Relaxed surfaces of Tl2SrTiSe4 (P21212)

Miller indices refer to the conventional cell with roughly a = 7.4 Å, b = 7.8 Å, c = 8.2 Å. A slab's termination, or an adsorbate's site, needn't be the most stable one. Unless it was free, the lattice is the bulk crystal's, which may come from another functional.

A (011) slab (16 Se, 4 Sr, 4 Ti and 8 Tl atoms), relaxed in r2SCAN+rVV10 with the first 8 atoms held:
32
Lattice="7.4229 0 0 0 11.2451 0 0 0 26.4671" pbc="T T F"
Se 5.331 0.963 12.118
Se 1.16 6.739 12.568
Tl 0 9.86 12.788
Tl 3.711 9.487 13.148
Tl 0 3.688 13.319
Tl 3.711 3.315 13.679
Se 4.871 6.436 13.899
Se 1.62 0.967 14.349
Tl 3.891 9.571 8.039
Tl 0.234 9.24 8.074
Se 4.948 1.124 8.286
Se 1.609 6.75 8.738
Sr 7.407 1.734 9.955
Ti 3.757 1.211 10.327
Se 5.818 8.364 10.281
Se 2.134 10.663 10.276
Se 6.256 4.513 10.439
Ti 0.006 6.569 10.471
Se 2.523 3.219 10.724
Sr 3.7 6.099 10.944
Sr 7.411 7.076 15.523
Se 6.235 9.956 15.743
Ti 3.717 6.607 15.996
Se 2.545 8.663 16.028
Ti 0.045 0.719 16.14
Se 5.845 2.512 16.191
Se 2.107 4.811 16.186
Sr 3.695 0.196 16.512
Se 5.32 6.425 17.729
Se 1.236 0.806 18.181
Tl 0.179 3.604 18.428
Tl 3.946 3.936 18.394

A (001) slab (16 Se, 4 Sr, 4 Ti and 8 Tl atoms), relaxed in r2SCAN+rVV10:
32
Lattice="7.4229 0 0 0 7.8118 0 0 0 30.0302" pbc="T T F"
Se 1.629 2.768 7.703
Se 5.794 5.044 7.703
Tl 0 0 8.177
Ti 0 3.906 8.954
Tl 3.711 0 9.197
Sr 3.711 3.906 9.65
Se 6.248 2.211 10.286
Se 1.175 5.601 10.286
Se 2.56 1.593 11.594
Se 4.863 6.219 11.594
Sr 0 0 12.182
Ti 3.711 0 12.974
Tl 0 3.906 13.012
Tl 3.711 3.906 13.636
Se 5.336 1.162 14.272
Se 2.087 6.65 14.272
Se 1.624 2.744 15.758
Se 5.799 5.068 15.758
Tl 0 0 16.394
Tl 3.711 0 17.018
Ti 0 3.906 17.056
Sr 3.711 3.906 17.848
Se 6.272 2.313 18.436
Se 1.151 5.498 18.436
Se 2.536 1.695 19.745
Se 4.887 6.117 19.745
Sr 0 0 20.381
Tl 0 3.906 20.833
Ti 3.711 0 21.076
Tl 3.711 3.906 21.854
Se 5.34 1.138 22.328
Se 2.083 6.674 22.328

A (010) slab (16 Se, 4 Sr, 4 Ti and 8 Tl atoms), relaxed in r2SCAN+rVV10:
32
Lattice="7.4229 0 0 0 8.0888 0 0 0 30.2763" pbc="T T F"
Se 4.871 3.466 7.765
Se 2.034 0.792 8.161
Ti 3.727 2.033 9.249
Sr 7.379 2.741 9.337
Tl 3.9 5.888 9.275
Tl 0.241 6.71 9.435
Se 5.385 0.646 10.377
Se 2.553 3.471 10.826
Se 6.231 4.589 11.647
Se 1.529 7.33 12.08
Tl 3.737 1.359 13.1
Sr 3.641 5.248 13.161
Ti 7.345 5.979 13.236
Tl 7.379 1.884 13.251
Se 5.725 7.291 14.387
Se 1.119 4.634 14.806
Se 4.831 3.455 15.47
Se 2.014 0.798 15.889
Ti 3.634 2.11 17.041
Tl 3.668 6.204 17.025
Sr 7.353 2.841 17.115
Tl 0.026 6.73 17.177
Se 5.241 0.759 18.196
Se 2.519 3.5 18.629
Se 6.264 4.618 19.45
Se 1.674 7.443 19.899
Tl 3.952 1.379 20.841
Sr 3.667 5.348 20.939
Tl 0.188 2.201 21.001
Ti 0.015 6.056 21.027
Se 5.746 7.297 22.115
Se 1.159 4.623 22.511

A (012) slab (24 Se, 6 Sr, 6 Ti and 12 Tl atoms), relaxed in r2SCAN+rVV10 with the first 18 atoms held:
48
Lattice="7.4229 0 0 0 17.5933 0 0 0 27.6529" pbc="T T F"
Se 2.092 13.21 11.713
Se 5.803 11.07 12.348
Se 4.871 3.413 12.71
Se 5.331 15.25 12.77
Tl 0 0.623 13.038
Ti 0 9.441 12.997
Tl 3.711 0.385 13.498
Se 6.263 7.406 13.491
Sr 3.711 9.102 13.651
Sr 0 4.522 14.002
Se 2.552 6.218 14.162
Tl 0 13.239 14.155
Tl 3.711 13.001 14.615
Ti 3.711 4.183 14.656
Se 1.16 10.211 14.943
Se 1.62 15.967 14.883
Se 2.092 2.554 15.305
Se 5.803 0.414 15.94
Se 1.425 2.2 7.735
Se 5.604 4.142 8.726
Se 4.848 14.155 9.122
Ti 7.314 2.599 9.386
Sr 3.582 2.092 9.825
Tl 3.829 11.462 9.847
Tl 0.2 11.335 9.94
Se 6.227 0.579 10.148
Tl 7.122 6.122 10.301
Sr 7.328 15.381 10.395
Se 2.477 16.921 10.764
Ti 3.702 14.905 11.054
Tl 3.529 5.74 11.218
Se 1.174 3.593 11.276
Se 1.597 9.059 11.288
Se 5.308 4.565 16.365
Tl 7.24 7.884 16.435
Se 4.886 10.031 16.377
Ti 7.414 16.313 16.599
Se 6.188 14.296 16.889
Sr 3.616 15.836 17.258
Tl 3.41 7.502 17.352
Se 2.516 13.045 17.504
Tl 3.912 2.289 17.712
Tl 0.117 2.162 17.806
Sr 7.294 11.532 17.828
Ti 3.602 11.025 18.267
Se 1.137 17.063 18.531
Se 1.892 9.482 18.927
Se 5.136 11.424 19.918
